Relaxed structures from a DFT study of CoO(tmeda) adsorbed on Co(0001)

They can include metastable forms and reference structures, such as a clean host or a free molecule. Learned potentials proposed many of the starting structures, and made any amorphous part.

A slab (C6Co101H16N2O, net moment 167.4 μB), relaxed in rev-vdW-DF2 with the first 50 atoms held:
126
Lattice="12.3913 0 0 -6.1956 10.7311 0 0 0 25" pbc="T T F"
Co 0 1.431 6
Co 2.478 1.431 6
Co 4.956 1.431 6
Co 7.435 1.431 6
Co 9.913 1.431 6
Co -1.239 3.577 6
Co 1.239 3.577 6
Co 3.717 3.577 6
Co 6.196 3.577 6
Co 8.674 3.577 6
Co -2.478 5.723 6
Co 0 5.723 6
Co 2.478 5.723 6
Co 4.957 5.723 6
Co 7.435 5.723 6
Co -3.717 7.87 6
Co -1.239 7.87 6
Co 1.239 7.87 6
Co 3.717 7.87 6
Co 6.196 7.87 6
Co -4.957 10.016 6
Co -2.478 10.016 6
Co 0 10.016 6
Co 2.478 10.016 6
Co 4.957 10.016 6
Co 1.239 0.715 8.001
Co 3.717 0.715 8.001
Co 6.196 0.715 8.001
Co 8.674 0.715 8.001
Co 11.152 0.715 8.001
Co 0 2.862 8.001
Co 2.478 2.862 8.001
Co 4.957 2.862 8.001
Co 7.435 2.862 8.001
Co 9.913 2.862 8.001
Co -1.239 5.008 8.001
Co 1.239 5.008 8.001
Co 3.717 5.008 8.001
Co 6.196 5.008 8.001
Co 8.674 5.008 8.001
Co -2.478 7.154 8.001
Co 0 7.154 8.001
Co 2.478 7.154 8.001
Co 4.957 7.154 8.001
Co 7.435 7.154 8.001
Co -3.717 9.3 8.001
Co -1.239 9.3 8.001
Co 1.239 9.3 8.001
Co 3.717 9.3 8.001
Co 6.196 9.3 8.001
Co 0 1.43 10.042
Co 4.953 1.432 10.045
Co 7.43 1.433 10.036
Co 9.914 1.434 10.033
Co -1.239 3.577 10.045
Co 1.237 3.575 10.041
Co 3.713 3.582 10.046
Co 6.195 3.576 10.038
Co 8.674 3.578 10.046
Co -2.48 5.725 10.047
Co -0.004 5.721 10.032
Co 2.477 5.729 10.047
Co 4.951 5.716 10.031
Co 7.435 5.725 10.044
Co -3.717 7.873 10.043
Co -1.246 7.876 10.036
Co 6.203 7.878 10.02
Co -4.957 10.022 10.045
Co -2.479 10.021 10.047
Co 4.95 10.012 10.04
Co 2.477 1.434 10.05
Co 1.235 7.881 10.053
Co 3.718 7.868 10.077
Co 0.004 10.017 10.056
Co 2.474 10.01 10.069
Co 1.233 0.717 11.99
Co 3.715 0.723 11.993
Co 6.191 0.728 11.983
Co 11.15 0.718 11.97
Co 8.672 0.758 11.963
Co -0.003 2.857 11.988
Co 2.478 2.876 11.987
Co 4.953 2.872 11.977
Co 7.429 2.868 11.985
Co 9.915 2.865 11.987
Co -1.244 5 11.988
Co 1.223 4.994 11.971
Co 3.716 5.039 12.008
Co 6.208 5 11.979
Co 8.673 5.008 11.994
Co -0.046 7.13 11.963
Co 5.041 7.122 12
Co -2.487 7.156 11.987
Co 7.45 7.154 11.984
Co -3.719 9.303 11.986
Co -1.247 9.303 11.982
Co 6.198 9.299 11.974
Co 2.421 7.09 12.06
Co 1.212 9.315 12.074
Co 3.744 9.325 12.064
O 2.493 8.557 13.329
Co 3.91 7.434 13.948
H 3.872 4.18 14.458
H 6.367 9.451 14.612
H 4.349 10.636 14.565
H 1.882 5.358 14.858
H 5.437 4.766 15.074
C 4.369 4.67 15.31
H 2.911 10.059 15.44
N 3.777 6.007 15.527
H 6.543 7.91 15.468
N 4.595 8.781 15.544
C 6.068 8.899 15.515
C 4.006 10.132 15.481
C 2.318 5.849 15.739
H 1.833 6.826 15.857
H 4.238 4.041 16.212
H 10.51 0.002 16.358
H 6.431 9.445 16.409
H 2.127 5.231 16.638
H 5.501 6.438 16.635
C 4.419 6.621 16.715
C 4.141 8.109 16.779
H 3.062 8.294 16.881
H 4.068 6.123 17.64
H 4.635 8.549 17.669

A slab (C6Co101H16N2O, net moment 167.6 μB), relaxed in rev-vdW-DF2 with the first 50 atoms held:
126
Lattice="12.3913 0 0 -6.1956 10.7311 0 0 0 25" pbc="T T F"
Co 0 1.431 6
Co 2.478 1.431 6
Co 4.956 1.431 6
Co 7.435 1.431 6
Co 9.913 1.431 6
Co -1.239 3.577 6
Co 1.239 3.577 6
Co 3.717 3.577 6
Co 6.196 3.577 6
Co 8.674 3.577 6
Co -2.478 5.723 6
Co 0 5.723 6
Co 2.478 5.723 6
Co 4.957 5.723 6
Co 7.435 5.723 6
Co -3.717 7.87 6
Co -1.239 7.87 6
Co 1.239 7.87 6
Co 3.717 7.87 6
Co 6.196 7.87 6
Co -4.957 10.016 6
Co -2.478 10.016 6
Co 0 10.016 6
Co 2.478 10.016 6
Co 4.957 10.016 6
Co 1.239 0.715 8.001
Co 3.717 0.715 8.001
Co 6.196 0.715 8.001
Co 8.674 0.715 8.001
Co 11.152 0.715 8.001
Co 0 2.862 8.001
Co 2.478 2.862 8.001
Co 4.957 2.862 8.001
Co 7.435 2.862 8.001
Co 9.913 2.862 8.001
Co -1.239 5.008 8.001
Co 1.239 5.008 8.001
Co 3.717 5.008 8.001
Co 6.196 5.008 8.001
Co 8.674 5.008 8.001
Co -2.478 7.154 8.001
Co 0 7.154 8.001
Co 2.478 7.154 8.001
Co 4.957 7.154 8.001
Co 7.435 7.154 8.001
Co -3.717 9.3 8.001
Co -1.239 9.3 8.001
Co 1.239 9.3 8.001
Co 3.717 9.3 8.001
Co 6.196 9.3 8.001
Co 0.002 1.424 10.041
Co 2.477 1.434 10.045
Co 4.956 1.434 10.046
Co 7.438 1.435 10.044
Co 9.912 1.424 10.038
Co -1.241 3.566 10.018
Co 1.235 3.587 10.048
Co 3.715 3.581 10.043
Co 6.195 3.578 10.045
Co -2.489 5.729 10.049
Co 4.956 5.723 10.046
Co -1.246 7.866 10.047
Co 1.254 7.876 10.016
Co 3.72 7.868 10.05
Co 6.194 7.869 10.044
Co -4.956 10.012 10.045
Co -2.479 10.021 10.037
Co 0.004 10.02 10.036
Co 2.483 10.017 10.045
Co 4.956 10.011 10.047
Co 8.674 3.591 10.062
Co -0.006 5.726 10.063
Co 2.467 5.727 10.055
Co 7.441 5.72 10.063
Co -3.713 7.863 10.053
Co 1.241 0.713 11.992
Co 3.714 0.722 11.989
Co 6.194 0.722 11.986
Co 8.665 0.71 11.991
Co 11.155 0.706 11.986
Co 0.006 2.841 11.963
Co 9.903 2.803 11.965
Co 2.47 2.871 11.979
Co 4.949 2.867 11.989
Co 7.426 2.861 11.987
Co -1.242 4.915 11.991
Co 1.209 5.021 12.045
Co 3.702 5.014 11.985
Co 6.188 5.005 11.986
Co 4.948 7.149 11.992
Co 0.057 7.23 11.987
Co 2.48 7.158 11.998
Co 7.402 7.175 11.977
Co -3.712 9.304 11.975
Co -1.24 9.324 11.965
Co 1.243 9.32 11.978
Co 3.716 9.299 11.993
Co 6.197 9.303 11.99
Co 8.649 4.988 12.091
Co -2.459 7.196 12.069
O -2.406 5.724 13.316
Co -0.531 6.105 13.882
H 1.676 3.672 14.46
H -2.455 8.699 14.525
H -0.592 3.129 14.696
H -0.17 9.196 14.698
H 2.361 5.152 15.177
C 1.643 4.336 15.336
H -3.149 7.255 15.302
C -2.402 8.052 15.413
N 0.28 4.886 15.482
N -1.053 7.46 15.511
C -0.678 3.761 15.592
H -1.711 4.131 15.64
H 0.966 8.151 15.565
C -0.056 8.551 15.58
H 1.925 3.759 16.239
H -2.625 8.658 16.313
H -0.456 3.154 16.49
H -0.206 9.153 16.498
C 0.24 5.729 16.7
H -1.904 5.994 16.735
H 1.15 6.347 16.704
C -0.992 6.609 16.718
H 0.271 5.095 17.607
H -0.999 7.233 17.634

A slab (C6Co101H16N2O, net moment 167.6 μB), relaxed in rev-vdW-DF2 with the first 50 atoms held:
126
Lattice="12.3913 0 0 -6.1956 10.7311 0 0 0 25" pbc="T T F"
Co 0 1.431 6
Co 2.478 1.431 6
Co 4.956 1.431 6
Co 7.435 1.431 6
Co 9.913 1.431 6
Co -1.239 3.577 6
Co 1.239 3.577 6
Co 3.717 3.577 6
Co 6.196 3.577 6
Co 8.674 3.577 6
Co -2.478 5.723 6
Co 0 5.723 6
Co 2.478 5.723 6
Co 4.957 5.723 6
Co 7.435 5.723 6
Co -3.717 7.87 6
Co -1.239 7.87 6
Co 1.239 7.87 6
Co 3.717 7.87 6
Co 6.196 7.87 6
Co -4.957 10.016 6
Co -2.478 10.016 6
Co 0 10.016 6
Co 2.478 10.016 6
Co 4.957 10.016 6
Co 1.239 0.715 8.001
Co 3.717 0.715 8.001
Co 6.196 0.715 8.001
Co 8.674 0.715 8.001
Co 11.152 0.715 8.001
Co 0 2.862 8.001
Co 2.478 2.862 8.001
Co 4.957 2.862 8.001
Co 7.435 2.862 8.001
Co 9.913 2.862 8.001
Co -1.239 5.008 8.001
Co 1.239 5.008 8.001
Co 3.717 5.008 8.001
Co 6.196 5.008 8.001
Co 8.674 5.008 8.001
Co -2.478 7.154 8.001
Co 0 7.154 8.001
Co 2.478 7.154 8.001
Co 4.957 7.154 8.001
Co 7.435 7.154 8.001
Co -3.717 9.3 8.001
Co -1.239 9.3 8.001
Co 1.239 9.3 8.001
Co 3.717 9.3 8.001
Co 6.196 9.3 8.001
Co -0.004 1.441 10.048
Co 2.476 1.435 10.043
Co 4.956 1.432 10.045
Co 9.911 1.42 10.018
Co 3.716 3.577 10.046
Co 8.663 3.583 10.05
Co -2.485 5.72 10.047
Co 0.014 5.73 10.017
Co 2.481 5.722 10.05
Co 4.955 5.722 10.044
Co -3.718 7.875 10.037
Co -1.235 7.874 10.036
Co 1.244 7.871 10.045
Co 3.717 7.865 10.047
Co 6.196 7.866 10.045
Co -4.958 10.019 10.045
Co -2.478 10.019 10.046
Co 0.003 10.02 10.044
Co 2.477 10.009 10.038
Co 4.958 10.008 10.04
Co 7.434 1.445 10.062
Co -1.245 3.58 10.063
Co 1.228 3.581 10.055
Co 6.202 3.573 10.063
Co 7.439 5.717 10.053
Co 1.231 0.724 11.979
Co 3.71 0.72 11.989
Co 6.186 0.715 11.987
Co 8.664 0.657 11.965
Co 11.158 0.695 11.963
Co 9.91 2.768 11.991
Co -0.03 2.875 12.045
Co 2.462 2.868 11.985
Co 4.948 2.859 11.986
Co 1.241 5.012 11.998
Co 3.709 5.003 11.992
Co 6.163 5.029 11.978
Co -1.182 5.083 11.987
Co -2.479 7.177 11.965
Co 0.004 7.174 11.978
Co 2.477 7.152 11.993
Co 4.958 7.156 11.99
Co 7.441 7.157 11.975
Co -3.721 9.306 11.989
Co -1.241 9.307 11.986
Co 1.23 9.295 11.991
Co 3.72 9.291 11.986
Co 6.198 9.298 11.992
Co 7.41 2.842 12.092
Co 8.693 5.049 12.07
O 8.746 3.578 13.317
Co -1.77 3.957 13.883
H 0.412 1.504 14.465
H -3.669 6.569 14.524
H 10.528 0.979 14.686
H -1.379 7.038 14.709
H 1.103 2.979 15.184
C 0.38 2.167 15.341
H 8.005 5.135 15.298
C 8.763 5.922 15.412
N -0.98 2.725 15.485
N -2.288 5.311 15.513
C 10.445 1.605 15.587
H 9.415 1.981 15.637
H -0.26 5.976 15.577
C -1.277 6.389 15.59
H 0.657 1.588 16.244
H 8.546 6.531 16.311
H 10.663 0.99 16.481
H -1.422 6.99 16.509
C -1.019 3.564 16.705
H 9.23 3.851 16.731
H -0.103 4.173 16.716
C -2.243 4.456 16.719
H -0.999 2.927 17.61
H -2.246 5.079 17.637

A slab (C6Co101H16N2O, net moment 167.5 μB), relaxed in rev-vdW-DF2 with the first 50 atoms held:
126
Lattice="12.3913 0 0 -6.1956 10.7311 0 0 0 25" pbc="T T F"
Co 0 1.431 6
Co 2.478 1.431 6
Co 4.956 1.431 6
Co 7.435 1.431 6
Co 9.913 1.431 6
Co -1.239 3.577 6
Co 1.239 3.577 6
Co 3.717 3.577 6
Co 6.196 3.577 6
Co 8.674 3.577 6
Co -2.478 5.723 6
Co 0 5.723 6
Co 2.478 5.723 6
Co 4.957 5.723 6
Co 7.435 5.723 6
Co -3.717 7.87 6
Co -1.239 7.87 6
Co 1.239 7.87 6
Co 3.717 7.87 6
Co 6.196 7.87 6
Co -4.957 10.016 6
Co -2.478 10.016 6
Co 0 10.016 6
Co 2.478 10.016 6
Co 4.957 10.016 6
Co 1.239 0.715 8.001
Co 3.717 0.715 8.001
Co 6.196 0.715 8.001
Co 8.674 0.715 8.001
Co 11.152 0.715 8.001
Co 0 2.862 8.001
Co 2.478 2.862 8.001
Co 4.957 2.862 8.001
Co 7.435 2.862 8.001
Co 9.913 2.862 8.001
Co -1.239 5.008 8.001
Co 1.239 5.008 8.001
Co 3.717 5.008 8.001
Co 6.196 5.008 8.001
Co 8.674 5.008 8.001
Co -2.478 7.154 8.001
Co 0 7.154 8.001
Co 2.478 7.154 8.001
Co 4.957 7.154 8.001
Co 7.435 7.154 8.001
Co -3.717 9.3 8.001
Co -1.239 9.3 8.001
Co 1.239 9.3 8.001
Co 3.717 9.3 8.001
Co 6.196 9.3 8.001
Co 0.002 1.43 10.04
Co 2.48 1.43 10.046
Co 4.965 1.429 10.05
Co 9.91 1.439 10.048
Co 1.233 3.578 10.046
Co 3.707 3.579 10.04
Co 6.184 3.584 10.015
Co 8.681 3.583 10.048
Co -0.004 5.725 10.044
Co 2.47 5.725 10.046
Co 4.947 5.728 10.037
Co -3.718 7.87 10.045
Co -1.241 7.871 10.046
Co 3.713 7.864 10.043
Co 6.196 7.864 10.042
Co -4.954 10.014 10.045
Co -2.476 10.017 10.045
Co 2.473 10 10.014
Co 4.956 10.011 10.034
Co 7.436 1.435 10.06
Co -1.249 3.576 10.057
Co -2.487 5.721 10.063
Co 7.444 5.716 10.061
Co 1.233 7.867 10.05
Co 0.006 10.023 10.056
Co 8.701 0.627 11.982
Co 1.243 0.716 11.989
Co 3.728 0.716 11.986
Co 6.218 0.733 12.047
Co 11.167 0.707 11.965
Co -0.007 2.856 11.983
Co 2.468 2.86 11.991
Co 4.931 2.866 11.963
Co 7.351 2.909 11.991
Co -1.211 5.026 11.981
Co 1.234 5.005 11.991
Co 3.701 5.011 11.983
Co 6.146 5.045 11.961
Co -2.48 7.163 11.987
Co -0.006 7.164 11.992
Co 2.472 7.155 11.993
Co 4.951 7.165 11.989
Co 7.436 7.162 11.986
Co -3.712 9.305 11.99
Co -1.23 9.312 11.989
Co 1.237 9.295 11.999
Co 3.725 9.286 11.972
Co 6.198 9.298 11.981
Co 9.936 2.826 12.073
Co 8.67 5.039 12.089
O 8.613 3.516 13.312
Co 8.046 1.698 13.883
H 11.112 0.511 14.487
H 4.933 2.534 14.463
H 5.268 0.234 14.665
H -1.53 2.825 14.821
H 3.706 10.082 15.086
H 6.081 3.711 15.16
C 10.44 0.278 15.326
C 5.578 2.749 15.329
N 9.482 1.386 15.516
N 6.582 1.674 15.471
C 5.881 0.375 15.567
H 0.401 10.276 15.613
C 10.248 2.637 15.713
H 9.572 3.492 15.837
H 11.051 0.132 16.239
H 4.945 2.811 16.236
H 5.229 0.353 16.462
H 10.906 2.546 16.599
H 8.386 0.024 16.672
C 8.643 1.093 16.701
C 7.384 1.934 16.691
H 7.64 3.004 16.695
H 9.214 1.267 17.634
H 6.78 1.735 17.598
